Relaxed surfaces of ScHfCo6B4 (Pmmm)

Miller indices refer to the conventional cell with roughly a = 4.8 Å, b = 8.4 Å, c = 3.0 Å. A slab's termination, or an adsorbate's site, needn't be the most stable one. Unless it was free, the lattice is the bulk crystal's, which may come from another functional.

A (010) slab (8 B, 12 Co, 2 Hf and 2 Sc atoms, net moment 3.5 μB), relaxed in r2SCAN with the first 10 atoms held:
24
Lattice="4.8344 0 0 0 5.9488 0 0 0 21.9723" pbc="T T F"
Co 1.218 1.487 9.619
Co 3.617 1.487 9.619
Co 1.218 4.462 9.619
Co 3.617 4.462 9.619
B 0 0 10.287
B 0 2.974 10.287
Hf 2.417 0 11.687
Co 0 1.487 11.687
Hf 2.417 2.974 11.687
Co 0 4.462 11.687
Co 2.417 1.487 7.409
Co 2.417 4.462 7.409
Sc 0.002 0 7.703
Sc 4.833 2.974 7.703
B 2.418 0 8.695
B 2.417 2.974 8.695
B 4.485 0 13.477
B 0.35 2.974 13.477
Co 1.242 1.228 13.742
Co 3.592 1.746 13.742
Co 3.592 4.202 13.742
Co 1.242 4.721 13.742
B 2.795 0 14.091
B 2.039 2.974 14.091

A (010) slab (8 B, 12 Co, 2 Hf and 2 Sc atoms, net moment 3.7 μB), relaxed in r2SCAN with the first 12 atoms held:
24
Lattice="4.8344 0 0 0 5.9488 0 0 0 21.9723" pbc="T T F"
Co 2.417 1.487 6.159
Co 2.417 4.462 6.159
Sc 0.002 0 6.453
Sc 4.833 2.974 6.453
B 2.418 0 7.445
B 2.417 2.974 7.445
Co 1.218 1.487 8.369
Co 3.617 1.487 8.369
Co 1.218 4.462 8.369
Co 3.617 4.462 8.369
B 0 0 9.037
B 0 2.974 9.037
Hf 2.435 0 10.333
Hf 2.4 2.974 10.333
Co 0 1.487 10.473
Co 0 4.462 10.473
B 4.481 0 12.209
B 0.353 2.974 12.209
Co 1.246 1.224 12.474
Co 3.589 1.75 12.474
Co 3.589 4.199 12.474
Co 1.246 4.724 12.474
B 2.794 0 12.792
B 2.04 2.974 12.792

A (010) slab (8 B, 12 Co, 2 Hf and 2 Sc atoms, net moment 3.4 μB), relaxed in r2SCAN with the first 12 atoms held:
24
Lattice="4.8344 0 0 0 5.9488 0 0 0 21.9723" pbc="T T F"
B 2.795 0 6.631
B 2.039 2.974 6.631
Co 1.242 1.228 6.981
Co 3.592 1.746 6.981
Co 3.592 4.202 6.981
Co 1.242 4.721 6.981
B 4.485 0 7.246
B 0.35 2.974 7.246
Hf 2.417 0 9.035
Co 0 1.487 9.035
Hf 2.417 2.974 9.035
Co 0 4.462 9.035
B 0.002 0 10.377
B 4.832 2.974 10.377
Co 1.221 1.486 11.126
Co 3.613 1.488 11.126
Co 1.221 4.463 11.126
Co 3.613 4.461 11.126
B 2.418 0 12.04
B 2.416 2.974 12.04
Sc 0.001 0 13.015
Sc 4.833 2.974 13.015
Co 2.417 1.487 13.331
Co 2.417 4.462 13.331

A (010) slab with N added as an adsorbate (16 B, 24 Co, 4 Hf, 1 N and 4 Sc atoms, net moment 5.9 μB), relaxed in r2SCAN with the first 24 atoms held:
49
Lattice="4.8344 5.9488 0 -4.8344 5.9488 0 0 0 21.9723" pbc="T T F"
B 2.039 2.974 6.631
B -2.039 5.949 6.631
B 2.795 5.949 6.631
B 2.039 8.923 6.631
Co -1.242 1.746 6.981
Co -1.242 4.202 6.981
Co -3.592 4.721 6.981
Co 1.242 4.721 6.981
Co -3.592 7.177 6.981
Co 1.242 7.177 6.981
Co -1.242 7.695 6.981
Co -1.242 10.151 6.981
B 0.35 2.974 7.246
B -0.35 5.949 7.246
B 4.485 5.949 7.246
B 0.35 8.923 7.246
Co 0 1.487 9.035
Hf -2.417 2.974 9.035
Hf 2.417 2.974 9.035
Co 0 4.462 9.035
Hf -2.417 5.949 9.035
Hf 2.417 5.949 9.035
Co 0 7.436 9.035
Co 0 10.41 9.035
B -0.016 2.973 10.359
B -0.015 5.949 10.36
B 0.002 8.928 10.38
B 0.002 11.894 10.379
Co -3.623 4.462 11.14
Co -1.223 4.46 11.111
Co 1.194 4.463 11.137
Co 3.601 4.459 11.114
Co -3.622 7.431 11.125
Co 1.212 7.439 11.127
Co 3.611 7.414 11.128
Co -1.222 7.461 11.13
B 2.388 2.977 11.945
B 2.388 5.946 11.945
B -2.42 2.992 11.998
B -2.421 5.932 12
Sc -0.011 2.975 12.993
Sc -0.012 5.947 12.996
Sc -4.792 5.943 13.128
Sc 0.042 8.929 13.133
Co -2.354 4.461 13.339
Co 2.469 4.461 13.291
Co -2.425 7.408 13.303
Co 2.409 7.465 13.303
N -0.931 10.412 14.196

A (010) slab with N added as an adsorbate (16 B, 24 Co, 4 Hf, 1 N and 4 Sc atoms, net moment 3.9 μB), relaxed in r2SCAN with the first 24 atoms held:
49
Lattice="4.8344 5.9488 0 -4.8344 5.9488 0 0 0 21.9723" pbc="T T F"
B 2.039 2.974 6.631
B -2.039 5.949 6.631
B 2.795 5.949 6.631
B 2.039 8.923 6.631
Co -1.242 1.746 6.981
Co -1.242 4.202 6.981
Co -3.592 4.721 6.981
Co 1.242 4.721 6.981
Co -3.592 7.177 6.981
Co 1.242 7.177 6.981
Co -1.242 7.695 6.981
Co -1.242 10.151 6.981
B 0.35 2.974 7.246
B -0.35 5.949 7.246
B 4.485 5.949 7.246
B 0.35 8.923 7.246
Co 0 1.487 9.035
Hf -2.417 2.974 9.035
Hf 2.417 2.974 9.035
Co 0 4.462 9.035
Hf -2.417 5.949 9.035
Hf 2.417 5.949 9.035
Co 0 7.436 9.035
Co 0 10.41 9.035
B -0.029 2.993 10.356
B -4.779 5.949 10.398
B 0.011 5.949 10.395
B -0.029 8.905 10.356
Co -1.223 1.511 11.117
Co 1.202 1.603 11.135
Co 1.213 4.439 11.122
Co -1.238 4.455 11.125
Co -1.238 7.443 11.125
Co 1.213 7.459 11.122
Co 1.202 10.294 11.135
Co -1.223 10.387 11.117
B -2.55 5.949 11.685
B 2.412 5.949 11.926
B 2.413 2.97 12.061
B 2.413 8.927 12.061
Sc 0.008 2.977 13.015
Sc 4.795 5.949 12.963
Sc 0.008 8.921 13.015
Sc 0.074 5.949 13.086
Co 2.427 4.534 13.312
Co -2.406 4.662 13.276
Co -2.406 7.236 13.276
Co 2.427 7.364 13.312
N -1.74 5.949 14.261
